Relaxed surfaces of Mg3B2N4 (Ccce)

Miller indices refer to the conventional cell with roughly a = 5.4 Å, b = 9.2 Å, c = 10.2 Å. A slab's termination, or an adsorbate's site, needn't be the most stable one. Unless it was free, the lattice is the bulk crystal's, which may come from another functional.

A (112) slab (12 B, 18 Mg and 24 N atoms), relaxed in r2SCAN:
54
Lattice="5.369 0 0 -0.3154 13.9019 0 0 0 23.4405" pbc="T T F"
Mg 3.51 9.709 7.352
N 4.784 4.383 7.579
Mg 4.973 6.295 7.736
N 0.809 1.138 7.8
Mg 0.903 3.092 7.785
N 2.168 10.994 7.851
N 3.62 7.772 7.961
B 0.907 10.756 8.124
B 3.722 3.831 8.166
B 2.371 7.445 8.319
B 5.166 0.522 8.375
N 5.008 10.44 8.441
N 1.131 7.17 8.71
N 2.683 3.248 8.767
Mg 2.483 1.084 8.885
N 3.826 13.84 9.018
Mg 3.57 11.836 9.088
Mg 5.112 8.646 9.38
Mg 1.116 6.469 10.657
Mg 2.51 3.217 10.83
N 2.281 1.204 11.03
Mg 3.626 13.89 11.082
N 3.386 11.789 11.169
N 5.049 7.849 11.267
N 1.074 4.593 11.475
B 3.803 7.545 11.633
B 1.26 0.622 11.665
B 5.199 4.249 11.808
B 2.372 11.172 11.775
N 2.559 7.201 11.966
N 3.953 3.945 12.173
N 0.247 0.004 12.272
N 1.352 10.589 12.41
Mg 5.06 11.806 12.359
Mg 1.122 8.577 12.611
Mg 2.517 5.325 12.783
Mg 3.889 3.148 14.06
N 4.86 11.855 14.423
Mg -0.253 13.859 14.352
Mg 1.15 10.71 14.555
N 2.502 4.623 14.73
N 0.95 8.545 14.674
N 3.994 1.354 14.999
B 1.261 4.348 15.122
B 3.835 11.271 15.065
B 2.725 1.038 15.317
B -0.09 7.963 15.275
N 0.013 4.022 15.48
N 1.465 0.8 15.589
N 2.823 10.656 15.641
Mg 4.028 5.499 15.705
Mg 2.73 8.702 15.656
N 4.217 7.411 15.862
Mg 0.123 2.084 16.088

A (111) slab (12 B, 18 Mg and 24 N atoms), relaxed in r2SCAN:
54
Lattice="5.369 0 0 2.5268 11.2222 0 0 0 27.2034" pbc="T T F"
Mg 2.395 2.439 7.643
N 1.102 3.952 7.672
B 5.358 3.307 7.98
N 2.209 0.557 8.24
N 4.274 2.604 8.365
Mg 1.661 5.49 8.842
B 3.756 11.143 8.848
Mg 4.051 0.587 8.961
N 6.519 7.34 9.302
N 2.721 10.588 9.508
B 5.376 7.453 9.961
Mg 2.541 8.58 10.095
Mg 3.931 3.183 10.284
N 2.473 4.563 10.561
N 4.234 7.525 10.673
B 1.254 4.355 11.052
N 3.946 1.413 11.43
N 5.354 4.17 11.42
Mg 3.907 5.678 11.547
Mg 2.629 11.151 11.494
B 2.719 1.247 11.953
N 2.307 9.295 12.18
N 1.502 1.13 12.49
Mg 3.981 8.222 12.618
Mg 5.329 2.556 12.656
B 6.673 8.921 12.972
N 3.653 6.313 13.46
N 5.664 8.52 13.743
B 2.644 5.912 14.232
Mg 1.461 1.056 14.547
Mg 5.335 6.612 14.585
N 5.288 2.482 14.714
N 1.641 5.539 15.023
B 4.071 2.364 15.25
Mg 1.319 3.682 15.709
Mg 5.41 9.156 15.656
N 2.844 2.198 15.773
N 3.962 10.664 15.784
B 2.694 10.479 16.152
N 5.083 7.309 16.531
N 6.843 10.27 16.642
Mg 2.859 0.428 16.919
Mg 6.776 6.253 17.109
B 3.941 7.381 17.242
N 1.227 4.245 17.695
N 2.798 7.494 17.901
Mg 2.739 3.024 18.242
B 5.561 3.691 18.355
Mg 2.287 9.344 18.362
N 2.516 1.008 18.838
N 4.581 3.055 18.964
B 1.432 0.305 19.224
N 2.846 10.882 19.531
Mg 4.395 1.172 19.56

A (102) slab (24 B, 36 Mg and 48 N atoms), relaxed in r2SCAN:
108
Lattice="9.2079 0 0 0 15.0191 0 0 0 24.1981" pbc="T T F"
N 8.214 2.245 7.154
N 5.598 9.754 7.154
Mg 4.73 0.164 7.283
B 6.887 2.103 7.287
Mg 9.082 7.674 7.283
B 6.925 9.613 7.287
N 5.596 1.88 7.498
B 7.007 6.001 7.514
N 5.716 6.22 7.515
N 8.215 9.39 7.498
B 6.805 13.511 7.514
N 8.096 13.73 7.515
Mg 9.019 3.94 7.601
N 8.354 5.833 7.585
Mg 4.793 11.449 7.601
N 5.458 13.343 7.585
Mg 8.864 0.514 7.817
Mg 4.947 8.023 7.817
N 3.552 0.262 8.968
N 1.052 7.772 8.968
Mg 4.652 5.544 9.057
Mg 9.159 13.053 9.057
B 2.237 0.113 9.156
N 0.997 4.141 9.234
B 2.367 7.622 9.156
N 3.607 11.651 9.234
Mg 4.608 2.084 9.254
N 3.674 7.427 9.324
Mg 9.204 9.594 9.254
N 0.93 14.937 9.324
B 2.313 3.984 9.398
B 2.291 11.494 9.398
Mg 0.085 6.022 9.513
Mg 4.519 13.531 9.513
N 3.619 3.864 9.6
N 0.985 11.374 9.6
Mg 0.005 3.527 10.928
Mg 4.599 11.037 10.928
N 5.611 5.708 10.957
N 8.2 13.217 10.957
N 5.587 2.145 11.095
B 6.931 5.564 11.078
N 8.224 9.654 11.095
B 6.881 13.074 11.078
B 6.899 1.957 11.24
N 8.252 5.384 11.176
Mg 4.618 7.5 11.182
B 6.913 9.466 11.24
N 5.56 12.893 11.176
Mg 9.194 15.01 11.182
N 8.213 1.803 11.425
Mg 4.618 3.984 11.436
N 5.599 9.313 11.425
Mg 9.194 11.494 11.436
Mg 4.59 1.493 12.762
N 0.995 3.674 12.773
Mg 0.014 9.003 12.762
N 3.609 11.184 12.773
N 0.956 0.094 13.022
B 2.309 3.521 12.958
Mg 0.014 5.487 13.017
N 3.648 7.604 13.022
B 2.295 11.03 12.958
Mg 4.59 12.996 13.017
N 3.62 3.333 13.103
B 2.327 7.423 13.12
N 0.983 10.842 13.103
B 2.277 14.933 13.12
N 1.008 7.279 13.241
N 3.596 14.789 13.241
Mg 9.203 1.95 13.27
Mg 4.609 9.46 13.27
N 5.589 1.614 14.598
N 8.222 9.123 14.598
Mg 4.689 6.965 14.685
Mg 9.122 14.475 14.685
B 6.895 1.493 14.8
B 6.916 9.003 14.8
Mg 4.6 3.393 14.944
N 8.278 5.56 14.874
Mg 0.004 10.903 14.944
N 5.534 13.069 14.874
N 8.211 1.336 14.964
B 6.971 5.365 15.042
N 5.601 8.846 14.964
B 6.841 12.874 15.042
Mg 0.048 7.443 15.141
Mg 4.556 14.953 15.141
N 5.656 5.216 15.23
N 8.156 12.725 15.23
Mg 0.343 4.964 16.381
Mg 4.261 12.473 16.381
Mg 0.189 1.538 16.597
N 3.75 7.154 16.613
Mg 4.415 9.047 16.597
N 0.854 14.663 16.613
N 3.611 3.597 16.7
N 1.112 6.767 16.684
B 2.403 6.986 16.684
N 0.993 11.107 16.7
N 3.492 14.276 16.684
B 2.201 14.496 16.684
B 2.321 3.375 16.911
Mg 4.478 5.313 16.915
B 2.283 10.884 16.911
Mg 0.126 12.823 16.915
N 0.994 3.233 17.044
N 3.61 10.742 17.044

A (110) slab (12 B, 18 Mg and 24 N atoms), relaxed in r2SCAN:
54
Lattice="5.369 0 0 0 10.1734 0 0 0 27.9139" pbc="T T F"
N 0.779 1.667 7.927
N 1.139 5.31 7.878
B 4.855 1.714 8.163
Mg 1.899 3.349 8.292
Mg 2.432 6.752 8.287
Mg 2.184 0.395 8.396
B 0.014 5.819 8.359
N 3.566 1.815 8.519
N 4.288 6.379 8.939
N 2.269 8.658 9.266
B 1.323 8.7 10.234
N 2.391 3.839 10.314
Mg 4.035 7.991 10.261
Mg 3.814 2.386 10.463
Mg 3.869 5.172 10.615
B 1.144 3.849 10.739
N 5.236 3.781 11.105
N 0.379 8.733 11.171
N 3.619 6.74 11.901
N 3.905 1.316 12.249
B 2.659 1.333 12.724
Mg 0.017 7.314 12.74
Mg 0.027 10.144 12.703
B 2.647 6.596 12.805
Mg 5.267 2.809 12.859
N 1.418 1.412 13.203
N 1.654 6.497 13.688
N 5.136 8.763 14.226
N 0.003 3.675 14.71
Mg 1.523 2.278 15.055
B 4.143 8.664 15.109
B 4.131 3.753 15.19
Mg 1.394 5.116 15.211
Mg 1.405 7.946 15.174
N 2.885 3.771 15.665
N 3.172 8.52 16.012
N 1.043 6.527 16.743
N 1.554 1.305 16.809
B 0.278 1.238 17.175
Mg 2.921 10.088 17.298
Mg 2.976 2.701 17.45
N 4.399 1.247 17.6
B 0.098 6.56 17.68
Mg 2.755 7.269 17.653
N 4.521 6.602 18.648
N 2.502 8.881 18.975
N 3.224 3.272 19.395
Mg 4.606 4.692 19.518
Mg 4.891 1.738 19.622
Mg 4.358 8.508 19.626
B 1.407 9.441 19.554
B 1.935 3.373 19.751
N 0.642 3.42 19.987
N 0.282 9.95 20.036
